Relaxed point defects in Cd3Te2Se (Cc)

Each is one defect in a periodic cell, named by the atoms that it adds and removes. Nearby atoms may have rearranged, and its site needn't be the most stable one. Unless it was free, the lattice is the bulk crystal's, which may come from another functional.

Lu in place of one Cd atom (Cd47LuSe16Te32, charge +1), relaxed in r2SCAN+rVV10:
96
Lattice="5.1825 0 -14.7155 -15.615 0 -0.0092 -7.8075 13.5311 -0.0046" pbc="T T T"
Cd 1.22 3.508 -14.611
Cd -6.508 3.562 -14.609
Cd -2.482 5.634 -14.589
Cd -10.276 5.677 -14.606
Cd -2.617 10.219 -14.609
Cd -10.448 10.275 -14.603
Cd -14.178 12.361 -14.603
Cd -6.451 12.39 -14.607
Te 0.012 1.145 -13.709
Te -7.761 1.157 -13.7
Te -3.873 3.336 -13.716
Te -11.693 3.361 -13.722
Se -7.79 5.686 -13.708
Se 0.025 5.683 -13.711
Te -11.702 7.909 -13.715
Te -3.896 7.908 -13.712
Te -15.588 10.102 -13.719
Te -7.78 10.095 -13.723
Se -11.692 12.447 -13.715
Se -3.903 12.415 -13.696
Cd -0.016 5.746 -11.046
Cd -7.816 5.756 -11.042
Cd -11.726 12.504 -11.049
Cd -3.919 12.5 -10.98
Cd 0.103 1.131 -10.892
Cd -11.75 3.251 -10.869
Cd -3.934 3.26 -10.906
Cd -11.591 7.903 -10.903
Cd -3.783 7.891 -10.897
Cd -15.64 10.012 -10.91
Cd -7.842 10.019 -10.914
Cd -7.691 1.143 -10.84
Te -12.995 5.619 -10.056
Te -5.177 10.185 -10.05
Se -5.176 1.086 -10.039
Se 2.614 1.083 -10.027
Te -9.081 3.441 -10.049
Te -1.269 3.434 -10.046
Te -5.188 5.615 -10.037
Se -1.277 7.85 -10.035
Se -9.086 7.854 -10.038
Te -12.981 10.195 -10.048
Te -16.895 12.38 -10.048
Te -9.093 12.379 -10.045
Cd -13.018 1.025 -7.364
Cd -5.222 1.026 -7.372
Cd -16.921 7.789 -7.381
Cd -9.115 7.794 -7.376
Cd -9.139 3.52 -7.228
Cd -1.329 3.527 -7.244
Cd -12.885 5.647 -7.238
Cd -5.082 5.634 -7.227
Cd -13.038 10.284 -7.243
Cd -5.228 10.27 -7.238
Cd -16.796 12.398 -7.221
Cd -8.988 12.392 -7.237
Te -10.386 1.151 -6.365
Te -2.569 1.153 -6.386
Te -14.279 3.342 -6.386
Te -6.472 3.339 -6.37
Se -10.383 5.69 -6.361
Se -2.574 5.686 -6.361
Te -14.287 7.918 -6.371
Te -6.483 7.914 -6.365
Te -18.183 10.102 -6.377
Te -10.374 10.105 -6.375
Se -6.48 12.445 -6.373
Se -14.286 12.45 -6.364
Cd -10.405 5.761 -3.701
Cd -2.607 5.754 -3.706
Cd -14.325 12.513 -3.704
Cd -6.482 12.468 -3.728
Cd -10.278 1.135 -3.557
Cd -2.532 1.145 -3.599
Cd -14.298 3.322 -3.601
Cd -6.537 3.256 -3.567
Cd -14.179 7.914 -3.564
Cd -6.371 7.894 -3.559
Cd -18.235 10.012 -3.573
Cd -10.432 10.02 -3.578
Se -7.774 1.087 -2.68
Se 0.036 1.099 -2.734
Te -11.661 3.432 -2.686
Te -3.857 3.44 -2.689
Te -15.594 5.625 -2.686
Te -7.776 5.621 -2.68
Se -11.676 7.859 -2.684
Se -3.87 7.852 -2.678
Te -15.574 10.202 -2.69
Te -7.769 10.203 -2.689
Te -19.49 12.388 -2.687
Te -11.672 12.387 -2.692
Lu -15.63 0.976 -0.06
Cd -7.813 1.021 -0.021
Cd -19.512 7.783 -0.028
Cd -11.707 7.791 -0.026

Lu in place of one Cd atom (Cd23LuSe8Te16, charge +1), relaxed in HSE06:
48
Lattice="-6.495 6.7655 7.3554 -6.495 -6.7655 7.3554 9.12 6.7655 7.3646" pbc="T T T"
Cd -1.292 -1.032 3.745
Cd -1.319 3.25 3.858
Se -2.568 1.083 4.69
Te 1.352 3.433 4.672
Cd -2.594 1.028 7.362
Cd -2.575 -3.214 7.473
Cd -6.348 -1.096 7.476
Cd -6.495 3.448 7.471
Cd 1.283 3.516 7.48
Cd -2.435 5.592 7.476
Cd 5.285 5.629 7.474
Te 0.053 1.141 8.329
Te 3.952 3.335 8.342
Se -3.854 -1.085 8.364
Te -3.846 3.344 8.361
Se 0.052 5.687 8.361
Se 7.832 5.651 8.392
Cd -3.88 -1.024 11.034
Cd 0.003 5.745 11.025
Cd 0.085 1.141 11.119
Cd 3.934 3.329 11.134
Cd -7.627 1.123 11.171
Cd -3.901 3.256 11.168
Cd -3.757 7.907 11.234
Cd 4.045 7.897 11.18
Cd -0.006 10.023 11.163
Te -9.053 -1.137 12.027
Te -1.24 -1.142 12.031
Se -5.132 1.085 12.043
Se 2.662 1.095 11.959
Te -9.036 3.402 12.031
Te -1.234 3.431 12.033
Te -5.142 5.62 12.034
Te 2.638 5.631 12.043
Se -1.242 7.856 12.041
Te 2.66 10.189 12.039
Cd -5.187 1.032 14.707
Lu 2.629 0.977 14.656
Cd -1.282 7.79 14.705
Cd -1.34 3.491 14.826
Cd -5.053 5.625 14.847
Te -10.292 1.146 15.734
Te -2.552 1.139 15.726
Te -6.43 3.342 15.717
Te 1.353 3.357 15.734
Se -2.536 5.675 15.706
Te 1.345 7.899 15.731
Cd -2.549 5.688 18.358

Lu in place of one Cd atom (Cd23LuSe8Te16, atomic moments summing to 0.5 μB), relaxed in HSE06:
48
Lattice="-6.495 6.7655 7.3554 -6.495 -6.7655 7.3554 9.12 6.7655 7.3646" pbc="T T T"
Cd -1.277 -1.031 3.756
Cd -1.29 3.228 3.849
Se -2.556 1.078 4.7
Te 1.377 3.416 4.67
Cd -2.583 1.019 7.372
Cd -2.576 -3.216 7.469
Cd -6.334 -1.114 7.473
Cd -6.496 3.445 7.476
Cd 1.3 3.507 7.48
Cd -2.427 5.577 7.464
Cd 5.299 5.629 7.486
Te 0.069 1.13 8.334
Te 3.969 3.325 8.34
Se -3.846 -1.092 8.373
Te -3.842 3.337 8.365
Se 7.842 5.646 8.401
Se 0.061 5.675 8.351
Cd -3.868 -1.027 11.04
Cd 0.023 5.737 11.01
Cd 0.112 1.124 11.125
Cd 3.946 3.315 11.132
Cd -7.616 1.119 11.164
Cd -3.89 3.242 11.172
Cd -3.738 7.891 11.207
Cd 4.059 7.893 11.19
Cd -0.002 10.017 11.162
Te -9.026 -1.154 12.015
Te -1.229 -1.148 12.041
Se -5.125 1.077 12.047
Se 2.69 1.073 11.952
Te -9.024 3.394 12.027
Te -1.216 3.418 12.019
Te -5.124 5.611 12.035
Te 2.651 5.619 12.038
Se -1.23 7.842 12.029
Te 2.664 10.182 12.04
Lu 2.623 0.962 14.64
Cd -5.18 1.025 14.709
Cd -1.266 7.778 14.692
Cd -1.329 3.479 14.812
Cd -5.036 5.613 14.846
Te -10.305 1.134 15.708
Te -2.545 1.135 15.734
Te -6.429 3.337 15.716
Te 1.365 3.333 15.724
Se -2.519 5.663 15.696
Te 1.355 7.885 15.726
Cd -2.516 5.662 18.344

Lu in place of one Cd atom (Cd23LuSe8Te16, charge -1), relaxed in HSE06:
48
Lattice="-6.495 6.7655 7.3554 -6.495 -6.7655 7.3554 9.12 6.7655 7.3646" pbc="T T T"
Cd -1.372 -1.097 3.775
Cd -1.341 3.252 3.834
Se -2.574 1.071 4.709
Te 1.335 3.393 4.713
Cd -5.639 4.737 6.915
Cd -2.584 0.936 7.361
Cd -2.63 -3.236 7.518
Cd 1.229 3.467 7.522
Cd -2.48 5.579 7.542
Cd 5.194 5.557 7.47
Cd -6.5 -0.96 7.571
Te 0.071 1.038 8.313
Te 3.904 3.242 8.334
Se -3.928 -1.114 8.374
Te -3.723 3.222 8.434
Se 0.054 5.667 8.388
Se 7.589 5.749 8.517
Cd -3.893 -1.065 11.039
Cd -7.664 1.063 10.965
Cd 0.046 1.107 11.1
Cd 3.928 3.283 11.126
Cd 0.038 5.716 11.052
Cd 4.072 7.773 11.088
Cd -0.01 9.929 11.147
Cd -3.902 3.196 11.207
Cd -3.753 7.861 11.293
Se 2.597 1.089 11.88
Te 2.647 9.994 11.939
Te -1.251 -1.211 12.008
Te -9.056 -1.136 12.048
Se -5.19 1.033 12.029
Te -5.174 5.564 12.048
Te -9.055 3.311 12.073
Te -1.228 3.399 12.067
Te 2.651 5.572 12.091
Se -1.242 7.791 12.11
Lu 2.654 0.766 14.6
Cd -5.254 1.031 14.687
Cd -1.079 7.749 14.819
Cd -1.221 3.434 14.887
Cd -4.915 5.572 14.855
Te 1.532 8.252 15.595
Te -2.609 1.118 15.651
Te 1.46 3.335 15.735
Te -6.448 3.357 15.699
Se -2.431 5.64 15.748
Te -10.272 1.157 15.827
Cd -2.622 5.602 18.448

Rh in place of one Cd atom (Cd23RhSe8Te16, charge +1), relaxed in r2SCAN+rVV10:
48
Lattice="-6.495 6.7655 7.3554 -6.495 -6.7655 7.3554 9.12 6.7655 7.3646" pbc="T T T"
Cd -1.244 -1.178 3.608
Rh -1.53 3.281 3.967
Se -2.346 1.057 4.531
Te 0.973 3.464 4.531
Cd -2.544 1.021 7.264
Cd -6.451 3.513 7.449
Cd 1.185 3.504 7.425
Cd -2.405 5.606 7.419
Cd -6.539 -5.705 7.456
Cd -2.609 -3.242 7.47
Cd 5.33 5.598 7.463
Cd -6.406 -1.142 7.585
Se -3.852 -1.061 8.314
Te -3.776 3.33 8.329
Te 3.858 3.341 8.295
Se 7.847 5.643 8.319
Te 0.057 1.115 8.36
Se 0.063 5.703 8.373
Cd -3.981 -1.025 10.985
Cd -7.573 1.302 11.134
Cd 3.78 3.252 11.126
Cd -0.006 5.801 11.06
Cd -3.883 7.933 11.11
Cd 0.03 10.016 11.15
Cd 0.15 1.07 11.19
Cd -3.751 3.281 11.169
Cd 4.145 7.87 11.201
Te -8.818 -1.108 11.884
Te -1.33 -1.198 12.003
Se -5.086 1.148 12.025
Te -9.15 3.422 12.012
Te -5.119 5.591 12.02
Se -1.345 7.906 12.005
Te 2.73 10.181 12.005
Se 2.662 1.051 12.118
Te -1.102 3.421 12.14
Te 2.646 5.642 12.113
Cd -5.168 1.041 14.694
Cd -1.297 7.817 14.678
Cd -5.016 5.617 14.842
Cd -1.284 3.495 14.968
Te -10.335 1.12 15.641
Te -2.531 1.104 15.741
Te -6.434 3.345 15.693
Se -2.511 5.702 15.742
Te 1.346 7.955 15.69
Te 1.362 3.364 16.125
Cd -2.492 5.747 18.411

Rh in place of one Cd atom (Cd23RhSe8Te16, charge -1, atomic moments summing to 1.6 μB), relaxed in r2SCAN+rVV10:
48
Lattice="-6.495 6.7655 7.3554 -6.495 -6.7655 7.3554 9.12 6.7655 7.3646" pbc="T T T"
Cd -1.306 -1.062 3.662
Rh -1.463 3.241 3.916
Se -2.477 1.08 4.625
Te 1.103 3.44 4.565
Cd -2.588 1.002 7.279
Cd 1.27 3.51 7.364
Cd -2.439 5.636 7.393
Cd -2.638 -3.259 7.484
Cd -6.399 -1.197 7.526
Cd -6.484 3.523 7.47
Cd 5.36 5.633 7.491
Te 0.051 1.149 8.347
Te -3.804 3.34 8.339
Te 3.929 3.345 8.322
Se 0.058 5.677 8.35
Se 7.874 5.69 8.347
Se -3.859 -1.076 8.355
Cd -3.943 -1.092 11.043
Cd 0.004 5.753 11.021
Cd 3.852 3.255 11.146
Cd 0.152 1.122 11.163
Cd -7.661 1.159 11.18
Cd -3.869 3.269 11.165
Cd 4.122 7.879 11.193
Cd -3.821 7.992 11.176
Cd 0.027 10.02 11.163
Te -8.934 -1.185 11.942
Te -1.267 -1.158 12.022
Se -5.126 1.098 12.024
Te -9.088 3.418 12.022
Te -5.137 5.632 12.018
Se -1.275 7.868 12.023
Te 2.707 10.196 12.013
Se 2.658 1.073 12.068
Te -1.199 3.425 12.076
Te 2.645 5.633 12.056
Cd -5.176 1.026 14.694
Cd -1.264 7.793 14.703
Cd 2.573 1.131 14.763
Cd -5.032 5.64 14.838
Cd -1.197 3.513 14.91
Te -10.352 1.117 15.695
Te -2.535 1.147 15.715
Te -6.44 3.348 15.697
Se -2.524 5.682 15.724
Te 1.379 7.923 15.705
Te 1.381 3.363 15.99
Cd -2.48 5.766 18.416

Rh in place of one Cd atom (Cd23RhSe8Te16, charge -3), relaxed in r2SCAN+rVV10:
48
Lattice="-6.495 6.7655 7.3554 -6.495 -6.7655 7.3554 9.12 6.7655 7.3646" pbc="T T T"
Cd -1.35 -1.031 3.69
Cd -1.404 3.194 3.673
Te 1.307 3.458 4.619
Se -2.604 1.068 4.724
Cd -2.61 0.917 7.411
Cd 1.284 3.539 7.424
Rh -6.31 -1.118 7.548
Cd -2.544 5.639 7.475
Cd 5.381 5.627 7.51
Cd -2.62 -3.152 7.552
Cd -6.636 3.386 7.561
Se -4.011 -1.088 8.333
Te -3.877 3.31 8.335
Te 3.937 3.358 8.34
Se 0.001 5.69 8.304
Te 0.072 1.167 8.375
Se 7.878 5.685 8.39
Cd -3.834 -1.015 10.949
Cd -7.721 1.178 11.042
Cd 0.204 5.769 11
Cd 3.992 7.752 11.147
Cd 0.195 1.194 11.209
Cd -3.887 3.252 11.151
Cd 3.813 3.433 11.176
Cd -3.749 7.937 11.155
Cd 0.049 9.992 11.196
Te -9.054 -1.143 12.013
Te -1.188 -1.131 12.036
Se -5.178 1.079 11.977
Te -1.224 3.485 12.043
Te -5.159 5.636 12.03
Se -1.24 7.827 12.033
Se 2.697 1.148 12.076
Te -9.094 3.424 12.075
Te 2.717 10.154 12.061
Te 2.644 5.655 12.352
Cd -5.192 1.004 14.634
Cd -1.182 7.824 14.749
Cd 2.486 1.174 14.798
Cd -1.198 3.504 14.911
Cd -5.032 5.641 14.859
Te 1.451 7.669 15.646
Te -2.563 1.138 15.668
Te -10.387 1.183 15.694
Te -6.406 3.326 15.719
Te 1.471 3.624 15.663
Se -2.531 5.696 15.72
Cd -2.602 5.764 18.408

Rh in place of one Cd atom (Cd23RhSe8Te16, charge -2, atomic moments summing to 0.8 μB), relaxed in r2SCAN+rVV10:
48
Lattice="-6.495 6.7655 7.3554 -6.495 -6.7655 7.3554 9.12 6.7655 7.3646" pbc="T T T"
Cd -1.346 3.25 3.647
Cd -1.348 -1.019 3.683
Te 1.329 3.452 4.645
Se -2.573 1.116 4.677
Cd -2.596 0.994 7.366
Cd -2.603 -3.225 7.503
Cd -6.625 3.439 7.546
Cd 1.294 3.539 7.459
Cd -2.488 5.637 7.479
Cd 5.341 5.634 7.514
Rh -6.27 -1.124 7.6
Se -3.892 -1.089 8.294
Te -3.879 3.338 8.326
Te 0.068 1.164 8.365
Te 3.933 3.366 8.412
Se 0.031 5.692 8.369
Se 7.845 5.692 8.383
Cd -3.866 -1.021 10.932
Cd -7.676 1.138 11
Cd -3.912 3.255 11.14
Cd 0.125 5.758 11.072
Cd -3.759 7.923 11.149
Cd 0.164 1.169 11.193
Cd 3.989 7.809 11.234
Cd 0.016 10.013 11.179
Cd 3.826 3.383 11.255
Te -9.043 -1.138 12.011
Te -1.242 -1.132 12.039
Se -5.168 1.071 11.992
Te -9.054 3.397 12.024
Te -1.255 3.452 12.049
Te -5.168 5.635 12.025
Se -1.26 7.853 12.048
Se 2.67 1.11 12.065
Te 2.683 10.197 12.057
Te 2.625 5.649 12.356
Cd -5.183 1.007 14.664
Cd 2.517 1.117 14.772
Cd -1.221 7.843 14.758
Cd -1.234 3.486 14.906
Cd -5.033 5.644 14.853
Te 1.456 3.554 15.6
Te 1.442 7.718 15.579
Te -2.57 1.131 15.744
Te -10.38 1.155 15.688
Te -6.407 3.332 15.708
Se -2.528 5.694 15.708
Cd -2.582 5.761 18.385

Rh in place of one Cd atom (Cd23RhSe8Te16, atomic moments summing to 2.4 μB), relaxed in r2SCAN+rVV10:
48
Lattice="-6.495 6.7655 7.3554 -6.495 -6.7655 7.3554 9.12 6.7655 7.3646" pbc="T T T"
Cd -1.303 -1.022 3.658
Cd -1.311 3.272 3.756
Se -2.552 1.1 4.651
Te 1.352 3.41 4.67
Cd -2.62 1.016 7.331
Cd -2.636 -3.254 7.45
Rh -6.301 -1.14 7.459
Cd -6.542 3.473 7.501
Cd 1.295 3.483 7.485
Cd -2.431 5.628 7.502
Cd 5.331 5.632 7.5
Se -3.952 -1.092 8.296
Te -3.849 3.343 8.348
Te 0.024 1.122 8.353
Te 3.972 3.323 8.376
Se 0.088 5.675 8.381
Se 7.851 5.687 8.354
Cd -3.918 -1.037 10.987
Cd -7.637 1.109 11.115
Cd 0.043 5.731 11.058
Cd 0.151 1.119 11.174
Cd -3.9 3.256 11.16
Cd 3.882 3.272 11.196
Cd -3.736 7.892 11.16
Cd 4.03 7.891 11.209
Cd -0.013 10.03 11.163
Te -9.044 -1.142 12.038
Te -1.282 -1.142 12.028
Se -5.14 1.08 12.034
Te -9.031 3.403 11.986
Te -1.231 3.415 12.047
Te -5.15 5.625 12.025
Te 2.653 10.2 12.044
Se 2.654 1.082 12.053
Se -1.231 7.845 12.05
Te 2.667 5.621 12.172
Cd -5.18 1.039 14.708
Cd 2.601 1.069 14.731
Cd -1.233 7.776 14.726
Cd -5.038 5.629 14.841
Cd -1.259 3.52 14.865
Te -10.35 1.134 15.701
Te -2.532 1.157 15.74
Te -6.46 3.351 15.702
Te 1.458 3.494 15.658
Se -2.534 5.682 15.732
Te 1.454 7.754 15.656
Cd -2.566 5.744 18.404

Rh in place of one Cd atom (Cd23RhSe8Te16, charge +2, atomic moments summing to 0.8 μB), relaxed in r2SCAN+rVV10:
48
Lattice="-6.495 6.7655 7.3554 -6.495 -6.7655 7.3554 9.12 6.7655 7.3646" pbc="T T T"
Cd -1.275 -1.021 3.65
Cd -1.289 3.283 3.778
Se -2.548 1.098 4.626
Te 1.364 3.385 4.667
Cd -6.469 -5.792 7.325
Cd -2.635 1.049 7.298
Cd -2.67 -3.265 7.418
Rh -6.336 -1.152 7.486
Cd 1.279 3.453 7.494
Cd -6.482 3.565 7.475
Cd -2.375 5.636 7.496
Cd 5.294 5.63 7.49
Se -4.059 -1.073 8.274
Te -0.001 1.094 8.343
Te -3.821 3.364 8.348
Te 3.968 3.317 8.408
Se 0.135 5.673 8.405
Se 7.817 5.687 8.35
Cd -3.96 -1.035 11.036
Cd -7.607 1.1 11.128
Cd -0.037 5.725 11.064
Cd -0.034 10.051 11.149
Cd 0.136 1.09 11.157
Cd 3.879 3.237 11.235
Cd -3.891 3.274 11.162
Cd -3.72 7.872 11.152
Cd 4.026 7.932 11.268
Te -9.027 -1.14 12.017
Te -1.321 -1.143 12.021
Se -5.132 1.106 12.046
Se 2.639 1.06 12.036
Te -9.027 3.405 11.954
Te -5.138 5.625 12.027
Te 2.63 10.224 12.038
Te -1.211 3.392 12.068
Se -1.216 7.861 12.061
Te 2.647 5.621 12.297
Cd -5.193 1.074 14.728
Cd -1.245 7.777 14.715
Cd -5.025 5.628 14.835
Cd -1.298 3.501 14.866
Te 1.529 3.483 15.585
Te 1.544 7.755 15.588
Te -10.333 1.126 15.692
Te -6.496 3.383 15.694
Se -2.504 5.681 15.728
Te -2.542 1.146 15.799
Cd -2.547 5.742 18.393

Rh in place of one Cd atom (Cd23RhSe8Te16, charge +3), relaxed in HSE06:
48
Lattice="-6.495 6.7655 7.3554 -6.495 -6.7655 7.3554 9.12 6.7655 7.3646" pbc="T T T"
Cd -1.262 -1.012 3.675
Rh -1.25 3.226 3.766
Se -2.435 1.371 4.63
Te 1.125 3.424 4.581
Cd -6.466 -5.799 7.391
Cd -2.571 1.085 7.425
Cd -2.555 -3.242 7.459
Cd -6.342 -1.05 7.525
Cd 1.226 3.491 7.544
Cd -2.401 5.555 7.528
Cd 5.315 5.621 7.502
Cd -6.525 3.518 7.583
Se -3.836 -1.089 8.33
Te 3.897 3.35 8.328
Te 0.053 1.114 8.372
Te -3.851 3.352 8.406
Se 0.072 5.693 8.384
Se 7.815 5.698 8.395
Cd -3.879 -0.962 10.99
Cd -0.008 5.774 11.072
Cd -3.765 7.827 11.059
Cd 0.009 10.016 11.143
Cd 0.146 1.078 11.2
Cd -7.606 1.208 11.151
Cd -3.828 3.272 11.24
Cd 3.859 3.254 11.151
Cd 4.013 7.944 11.214
Te -8.872 -1.455 11.931
Te -1.288 -1.196 12.049
Te -9.079 3.453 12.009
Te -5.145 5.629 12.046
Se -1.298 7.893 12.031
Se -5.135 1.091 12.055
Se 2.68 1.064 12.089
Te -1.145 3.408 12.118
Te 2.663 5.626 12.094
Te 2.661 10.196 12.137
Cd -5.169 1.043 14.723
Cd -1.329 7.815 14.698
Cd -1.384 3.496 14.914
Cd -5.031 5.621 14.856
Te -10.303 1.126 15.601
Te -6.41 3.347 15.713
Te 1.299 7.9 15.741
Te -2.537 1.121 15.779
Se -2.527 5.697 15.759
Te 1.362 3.374 15.976
Cd -2.615 5.684 18.398

Rh in place of one Cd atom (Cd23RhSe8Te16, charge +2, atomic moments summing to 0.8 μB), relaxed in HSE06:
48
Lattice="-6.495 6.7655 7.3554 -6.495 -6.7655 7.3554 9.12 6.7655 7.3646" pbc="T T T"
Cd -1.25 -1.094 3.635
Rh -1.358 3.246 3.834
Se -2.404 1.2 4.581
Te 1.075 3.468 4.551
Cd -2.56 1.05 7.344
Cd -6.505 -5.764 7.411
Cd -2.583 -3.243 7.448
Cd -6.372 -1.074 7.533
Cd -6.48 3.511 7.492
Cd 1.195 3.498 7.5
Cd -2.409 5.589 7.475
Cd 5.321 5.603 7.475
Se -3.847 -1.078 8.312
Te 3.872 3.346 8.309
Te 0.051 1.11 8.361
Te -3.812 3.345 8.353
Se 0.063 5.707 8.373
Se 7.83 5.66 8.35
Cd -3.918 -0.973 10.975
Cd -7.596 1.248 11.13
Cd 3.818 3.258 11.136
Cd -0.014 5.789 11.064
Cd -3.823 7.87 11.076
Cd 0.02 10.021 11.134
Cd 0.14 1.071 11.188
Cd -3.794 3.278 11.184
Cd 4.074 7.9 11.191
Te -8.835 -1.28 11.897
Te -1.307 -1.197 12.021
Se -5.118 1.127 12.034
Te -9.112 3.433 11.997
Te -5.135 5.607 12.032
Se -1.324 7.906 12.014
Se 2.67 1.057 12.092
Te -1.132 3.413 12.118
Te 2.647 5.635 12.088
Te 2.694 10.182 12.053
Cd -5.166 1.05 14.704
Cd -1.314 7.82 14.686
Cd -5.027 5.616 14.845
Cd -1.35 3.488 14.927
Te -10.328 1.13 15.615
Te -2.532 1.106 15.747
Te -6.429 3.347 15.692
Se -2.519 5.697 15.74
Te 1.321 7.938 15.708
Te 1.374 3.386 16.014
Cd -2.56 5.707 18.394

Rh in place of one Cd atom (Cd23RhSe8Te16, charge +1), relaxed in HSE06:
48
Lattice="-6.495 6.7655 7.3554 -6.495 -6.7655 7.3554 9.12 6.7655 7.3646" pbc="T T T"
Cd -1.232 -1.189 3.603
Rh -1.563 3.286 3.982
Se -2.338 1.044 4.53
Te 0.932 3.465 4.509
Cd -2.543 1.022 7.267
Cd -6.444 3.505 7.439
Cd 1.179 3.499 7.422
Cd -2.409 5.612 7.41
Cd -6.535 -5.71 7.465
Cd -2.603 -3.247 7.467
Cd 5.326 5.598 7.462
Cd -6.407 -1.133 7.589
Se -3.852 -1.067 8.313
Te -3.773 3.335 8.322
Te 3.854 3.345 8.298
Se 7.847 5.632 8.315
Te 0.055 1.11 8.359
Se 0.06 5.702 8.368
Te -7.747 -3.397 8.799
Cd -3.984 -1.02 10.984
Cd -7.563 1.318 11.119
Cd 3.783 3.257 11.126
Cd -0.006 5.795 11.061
Cd -3.889 7.927 11.106
Cd 0.033 10.019 11.148
Cd 0.144 1.067 11.187
Cd -3.744 3.285 11.163
Cd 4.146 7.864 11.198
Te -8.79 -1.097 11.871
Te -1.331 -1.197 12.003
Se -5.086 1.154 12.028
Te -9.141 3.421 12.008
Te -5.117 5.588 12.023
Se -1.345 7.906 12.005
Te 2.735 10.173 12.002
Se 2.661 1.055 12.12
Te -1.106 3.417 12.147
Te 2.644 5.644 12.118
Cd -5.166 1.047 14.701
Cd -1.302 7.823 14.681
Cd -5.016 5.619 14.842
Cd -1.285 3.489 14.974
Te -10.338 1.126 15.644
Te -2.528 1.101 15.744
Te -6.433 3.35 15.693
Se -2.51 5.7 15.746
Te 1.342 7.959 15.687
Cd -2.485 5.744 18.419

Rh in place of one Cd atom (Cd23RhSe8Te16, charge -1, atomic moments summing to 1.6 μB), relaxed in HSE06:
48
Lattice="-6.495 6.7655 7.3554 -6.495 -6.7655 7.3554 9.12 6.7655 7.3646" pbc="T T T"
Cd -1.292 -1.073 3.658
Rh -1.485 3.241 3.933
Se -2.491 1.044 4.636
Te 1.107 3.432 4.574
Cd -2.587 1.002 7.287
Cd 1.276 3.506 7.363
Cd -2.445 5.645 7.39
Cd -2.635 -3.266 7.484
Cd -6.404 -1.198 7.529
Cd -6.478 3.516 7.46
Cd 5.356 5.634 7.488
Te 0.054 1.147 8.343
Te -3.804 3.345 8.333
Te 3.933 3.349 8.329
Se 0.058 5.677 8.346
Se 7.874 5.681 8.343
Se -3.859 -1.082 8.357
Cd -3.947 -1.095 11.048
Cd 0.003 5.749 11.022
Cd 3.856 3.262 11.147
Cd 0.151 1.121 11.158
Cd -7.653 1.169 11.166
Cd -3.863 3.275 11.156
Cd 4.119 7.875 11.187
Cd -3.825 7.992 11.177
Cd 0.029 10.024 11.163
Te -8.938 -1.156 11.946
Te -1.267 -1.154 12.021
Se -5.122 1.106 12.024
Te -9.083 3.417 12.022
Te -5.134 5.631 12.02
Se -1.273 7.87 12.023
Te 2.709 10.19 12.011
Se 2.657 1.079 12.068
Te -1.203 3.421 12.072
Te 2.642 5.636 12.058
Cd -5.176 1.031 14.698
Cd -1.265 7.8 14.707
Cd 2.575 1.132 14.769
Cd -5.034 5.64 14.836
Cd -1.194 3.509 14.906
Te -10.355 1.123 15.702
Te -2.533 1.145 15.715
Te -6.441 3.351 15.698
Se -2.522 5.682 15.723
Te 1.379 7.925 15.699
Te 1.38 3.362 15.985
Cd -2.479 5.765 18.42

Rh in place of one Cd atom (Cd23RhSe8Te16, charge -3), relaxed in HSE06:
48
Lattice="-6.495 6.7655 7.3554 -6.495 -6.7655 7.3554 9.12 6.7655 7.3646" pbc="T T T"
Cd -1.385 -0.904 3.741
Rh -1.256 3.261 3.852
Se -2.459 1.32 4.632
Te 1.153 3.395 4.647
Cd -2.654 0.957 7.221
Cd 1.365 3.52 7.401
Cd -2.506 5.681 7.356
Cd -2.652 -3.28 7.511
Cd -6.422 -1.287 7.482
Cd -6.511 3.525 7.483
Cd 5.406 5.677 7.519
Te 0.024 1.169 8.305
Te -3.825 3.336 8.325
Se 0.041 5.677 8.318
Se -3.883 -1.104 8.395
Te 4.034 3.351 8.369
Se 7.908 5.729 8.389
Cd 0.033 5.717 10.978
Cd -3.921 -1.158 11.1
Cd 0.157 1.141 11.104
Cd -3.962 3.264 11.133
Cd -7.741 0.999 11.246
Cd 3.941 3.251 11.19
Cd 4.178 7.884 11.221
Cd -3.74 8.022 11.248
Cd 0.06 10.034 11.185
Te -8.933 -1.409 11.955
Te -1.213 -1.128 12.046
Se -5.147 1.062 12.029
Se 2.653 1.089 12.011
Te -9.011 3.415 12.049
Te -1.261 3.417 11.991
Te 2.665 5.626 12.007
Te -5.152 5.661 12.013
Se -1.177 7.841 12.05
Te 2.724 10.202 12.024
Cd -5.159 1.027 14.701
Cd 2.542 1.21 14.711
Cd -1.206 7.77 14.738
Cd -1.135 3.526 14.825
Cd -5.037 5.67 14.826
Te -2.522 1.176 15.717
Te -6.435 3.36 15.712
Se -2.521 5.669 15.704
Te 1.425 7.879 15.741
Te -10.39 1.131 15.758
Te 1.354 3.357 16.027
Cd -2.413 5.791 18.429

Rh in place of one Cd atom (Cd23RhSe8Te16, charge -2, atomic moments summing to 0.9 μB), relaxed in HSE06:
48
Lattice="-6.495 6.7655 7.3554 -6.495 -6.7655 7.3554 9.12 6.7655 7.3646" pbc="T T T"
Cd -1.354 -0.96 3.708
Rh -1.287 3.241 3.98
Te 1.237 3.414 4.546
Se -2.536 1.2 4.587
Cd -2.627 1.013 7.213
Cd 1.305 3.507 7.323
Cd -2.485 5.654 7.325
Cd -2.645 -3.267 7.465
Cd -6.418 -1.25 7.549
Cd -6.493 3.52 7.469
Cd 5.374 5.647 7.505
Se -3.854 -1.074 8.344
Te 0.029 1.167 8.314
Te -3.814 3.349 8.339
Te 3.957 3.344 8.334
Se 0.036 5.659 8.309
Se 7.883 5.698 8.37
Cd -3.879 -1.093 11.048
Cd 0.011 5.699 10.98
Cd 0.141 1.164 11.127
Cd -7.715 1.053 11.211
Cd -3.928 3.276 11.162
Cd 3.901 3.258 11.158
Cd 4.081 7.849 11.215
Cd -3.716 7.985 11.188
Cd 0.051 10.033 11.161
Te -8.978 -1.307 11.905
Te -1.211 -1.129 12.033
Se -5.144 1.075 12.013
Te -9.043 3.415 12.008
Te -5.148 5.669 12.004
Se -1.183 7.842 12.033
Te 2.711 10.202 12.017
Se 2.625 1.119 12.072
Te -1.253 3.422 12.077
Te 2.622 5.596 12.066
Cd -5.181 1.021 14.685
Cd -1.236 7.785 14.721
Cd 2.555 1.171 14.78
Cd -5.043 5.659 14.817
Cd -1.174 3.514 14.931
Te -10.355 1.124 15.704
Te -2.55 1.144 15.721
Te -6.441 3.355 15.69
Se -2.538 5.688 15.724
Te 1.398 7.906 15.721
Te 1.367 3.353 16.066
Cd -2.49 5.816 18.443
